Relaxed structures from a DFT study of these cases:
- Sb in place of one Pt atom 1.0 Å below the Si-terminated PtSi(011) surface; axes b < a < c
- Sb in place of one Pt atom 4.0 Å below the Si-terminated PtSi(011) surface; axes b < a < c

They can include metastable forms, forms that only their symmetry keeps from distorting, and reference structures, such as a clean host or a free molecule. Many lattices were held, and may come from another functional. Learned potentials proposed many of the starting structures, and made any amorphous part.

A slab (31 Pt, 1 Sb and 32 Si atoms), relaxed in rev-vdW-DF2 with the first 20 atoms held:
64
Lattice="8.9815 0 0 -1.863 8.7861 0 0 0 24.9" pbc="T T F"
Si 0.197 2.176 5.5
Si 5.962 3.749 5.5
Si 3.756 6.569 5.5
Si 0.54 8.143 5.5
Pt 2.426 1.629 6.359
Pt 6.959 1.682 6.359
Pt 5.985 6.022 6.359
Pt 1.537 6.075 6.359
Pt -0.69 4.241 6.709
Pt 3.758 4.189 6.709
Pt -1.664 8.582 6.709
Pt 2.869 8.634 6.709
Si 4.755 2.121 7.567
Si 1.539 3.695 7.567
Si -0.667 6.514 7.567
Si 5.098 8.088 7.567
Si 1.659 0.991 8.597
Si 7.425 2.565 8.597
Si 5.218 5.384 8.597
Si 2.002 6.958 8.597
Pt 3.855 0.482 9.502
Pt 8.396 0.523 9.511
Pt 2.986 4.916 9.546
Pt 7.414 4.865 9.506
Pt 5.21 3.029 9.84
Pt 0.73 3.072 9.771
Pt -0.219 7.424 9.783
Pt 4.29 7.49 9.789
Si 2.971 2.553 10.648
Si 0.754 5.347 10.642
Si 6.528 6.96 10.637
Si 6.185 0.956 10.741
Si -0.169 1.431 11.732
Si 6.582 4.233 11.725
Si 1.194 8.651 11.717
Si 3.427 5.827 11.761
Pt -0.154 3.747 12.486
Pt -1.011 8.145 12.527
Pt 3.385 8.145 12.572
Pt 4.419 3.731 12.659
Pt 2.128 1.922 12.849
Pt 5.696 6.355 12.8
Pt 1.212 6.28 12.86
Pt 6.71 1.839 13.056
Si 2.102 4.167 13.723
Si -1.038 5.852 13.686
Si 4.423 1.466 13.771
Si 5.741 8.545 13.971
Si 1.041 0.363 14.836
Si 7.883 3.177 14.813
Si 2.43 7.517 14.871
Si 4.726 4.608 14.954
Pt 1.107 2.636 15.599
Pt 4.655 7.016 15.57
Pt 0.186 7.055 15.626
Pt 3.38 0.861 15.793
Pt 5.761 2.49 15.847
Pt 2.443 5.148 15.838
Pt 6.955 5.255 15.753
Si 6.743 7.86 16.382
Si 5.555 0.156 16.842
Si 3.447 3.102 16.824
Si 0.17 4.798 16.773
Sb 8.126 1.665 17.395

A slab (31 Pt, 1 Sb and 32 Si atoms), relaxed in rev-vdW-DF2 with the first 20 atoms held:
64
Lattice="8.9815 0 0 -1.863 8.7861 0 0 0 24.9" pbc="T T F"
Si 0.197 2.176 5.5
Si 5.962 3.749 5.5
Si 3.756 6.569 5.5
Si 0.54 8.143 5.5
Pt 2.426 1.629 6.359
Pt 6.959 1.682 6.359
Pt 5.985 6.022 6.359
Pt 1.537 6.075 6.359
Pt -0.69 4.241 6.709
Pt 3.758 4.189 6.709
Pt -1.664 8.582 6.709
Pt 2.869 8.634 6.709
Si 4.755 2.121 7.567
Si 1.539 3.695 7.567
Si -0.667 6.514 7.567
Si 5.098 8.088 7.567
Si 1.659 0.991 8.597
Si 7.425 2.565 8.597
Si 5.218 5.384 8.597
Si 2.002 6.958 8.597
Pt 3.854 0.472 9.529
Pt 8.389 0.519 9.49
Pt 2.99 4.916 9.534
Pt 7.411 4.865 9.52
Pt -0.226 7.421 9.749
Pt 5.213 3.029 9.821
Pt 0.729 3.082 9.792
Pt 4.288 7.479 9.817
Si 0.758 5.36 10.633
Si 6.178 0.952 10.701
Si 2.975 2.564 10.654
Si 6.529 6.955 10.662
Si -0.144 1.439 11.701
Si 6.59 4.249 11.729
Si 3.438 5.854 11.755
Si 1.236 8.662 11.752
Pt -0.165 3.745 12.523
Pt -0.991 8.131 12.473
Pt 4.409 3.752 12.624
Pt 3.433 8.151 12.662
Pt 1.231 6.297 12.809
Pt 2.121 1.952 12.861
Pt 5.709 6.339 12.884
Pt 6.701 1.858 12.957
Si 4.398 1.448 13.724
Si 2.11 4.205 13.731
Si -0.998 5.844 13.69
Si 5.829 8.588 13.889
Si 1.063 0.377 14.796
Si 7.903 3.19 14.845
Si 4.732 4.798 14.903
Si 2.56 7.639 15.038
Pt 5.644 2.593 15.591
Pt 0.268 7.009 15.558
Pt 3.299 0.894 15.713
Pt 1.095 2.656 15.657
Pt 4.842 7.207 15.681
Pt 2.49 5.243 15.816
Pt 6.994 5.267 15.796
Si 6.666 0.677 16.522
Si 7.082 7.651 16.558
Si 3.48 3.152 16.706
Si 0.225 4.794 16.808
Sb 0.025 1.214 17.758

A slab (31 Pt, 1 Sb and 32 Si atoms), relaxed in rev-vdW-DF2 with the first 20 atoms held:
64
Lattice="8.9815 0 0 -1.863 8.7861 0 0 0 24.9" pbc="T T F"
Si 0.197 2.176 5.5
Si 5.962 3.749 5.5
Si 3.756 6.569 5.5
Si 0.54 8.143 5.5
Pt 2.426 1.629 6.359
Pt 6.959 1.682 6.359
Pt 5.985 6.022 6.359
Pt 1.537 6.075 6.359
Pt -0.69 4.241 6.709
Pt 3.758 4.189 6.709
Pt -1.664 8.582 6.709
Pt 2.869 8.634 6.709
Si 4.755 2.121 7.567
Si 1.539 3.695 7.567
Si -0.667 6.514 7.567
Si 5.098 8.088 7.567
Si 1.659 0.991 8.597
Si 7.425 2.565 8.597
Si 5.218 5.384 8.597
Si 2.002 6.958 8.597
Pt 3.855 0.472 9.539
Pt 2.953 4.885 9.453
Pt 7.447 4.861 9.5
Pt 8.415 0.53 9.559
Pt 5.185 3.04 9.795
Pt 0.731 3.083 9.846
Pt -0.191 7.441 9.839
Pt 4.248 7.46 9.801
Si 6.537 6.968 10.479
Si 6.178 0.946 10.675
Si 2.978 2.573 10.669
Si 0.751 5.35 10.68
Si 6.723 4.012 11.648
Si 3.333 5.826 11.657
Si -0.063 1.445 11.787
Si 1.239 8.684 11.784
Pt 4.474 3.898 12.707
Pt 3.443 8.149 12.664
Pt -0.08 3.687 12.762
Pt 1.262 6.334 12.841
Pt 6.65 1.889 12.87
Pt 2.295 2.002 12.9
Sb 5.874 6.356 12.917
Pt -0.921 8.306 12.857
Si 4.478 1.518 13.839
Si 2.194 4.243 13.834
Si -0.783 5.825 13.974
Si 5.803 8.776 13.982
Si 2.688 7.572 14.999
Si 1.328 0.369 15.128
Si 8.099 3.171 15.087
Si 4.855 4.705 15.182
Pt 5.84 2.596 15.746
Pt 1.413 2.705 15.748
Pt 0.421 7.012 15.762
Pt 4.953 7.102 15.829
Pt 3.595 0.878 15.944
Pt 2.627 5.273 15.946
Pt 7.128 5.25 16.037
Pt 8.071 0.886 16.093
Si 5.792 0.342 16.939
Si 3.603 3.149 16.955
Si 0.422 4.734 16.961
Si 7.214 7.543 16.97

A slab (31 Pt, 1 Sb and 32 Si atoms), relaxed in rev-vdW-DF2 with the first 20 atoms held:
64
Lattice="8.9815 0 0 -1.863 8.7861 0 0 0 24.9" pbc="T T F"
Si 0.197 2.176 5.5
Si 5.962 3.749 5.5
Si 3.756 6.569 5.5
Si 0.54 8.143 5.5
Pt 2.426 1.629 6.359
Pt 6.959 1.682 6.359
Pt 5.985 6.022 6.359
Pt 1.537 6.075 6.359
Pt -0.69 4.241 6.709
Pt 3.758 4.189 6.709
Pt -1.664 8.582 6.709
Pt 2.869 8.634 6.709
Si 4.755 2.121 7.567
Si 1.539 3.695 7.567
Si -0.667 6.514 7.567
Si 5.098 8.088 7.567
Si 1.659 0.991 8.597
Si 7.425 2.565 8.597
Si 5.218 5.384 8.597
Si 2.002 6.958 8.597
Pt 7.444 4.828 9.447
Pt 2.936 4.923 9.408
Pt 8.367 0.528 9.457
Pt 3.871 0.419 9.565
Pt 5.178 3.048 9.74
Pt 0.739 3.063 9.841
Pt -0.289 7.423 9.78
Pt 4.364 7.417 9.968
Si 6.168 0.959 10.609
Si 0.727 5.355 10.6
Si 2.968 2.527 10.656
Si 6.552 6.859 10.891
Si 3.343 5.874 11.649
Si -0.16 1.531 11.688
Si 6.534 4.466 11.728
Si 1.236 8.633 11.795
Pt 4.269 3.757 12.421
Pt -1.146 8.195 12.569
Pt 6.584 2.001 12.721
Pt -0.189 3.795 12.656
Pt 1.157 6.323 12.749
Pt 3.488 8.065 12.835
Pt 2.169 1.882 12.922
Si 5.689 8.693 13.642
Si 2.095 4.229 13.749
Si 4.463 1.565 13.789
Si -1.069 5.99 13.776
Sb 5.08 5.619 14.216
Si 1.273 0.412 14.861
Si 8.045 3.247 14.944
Si 2.757 7.64 15.138
Pt 5.804 2.745 15.587
Pt 0.377 7.106 15.581
Pt 1.336 2.757 15.686
Pt 8.022 0.861 15.771
Pt 2.622 5.337 15.839
Pt 3.539 0.93 15.895
Pt 7.177 5.336 16.096
Pt 4.923 7.19 16.529
Si 0.447 4.816 16.81
Si 5.784 0.598 16.87
Si 3.384 3.039 17.047
Si 4.948 4.762 17.008
Si -1.642 7.781 16.952
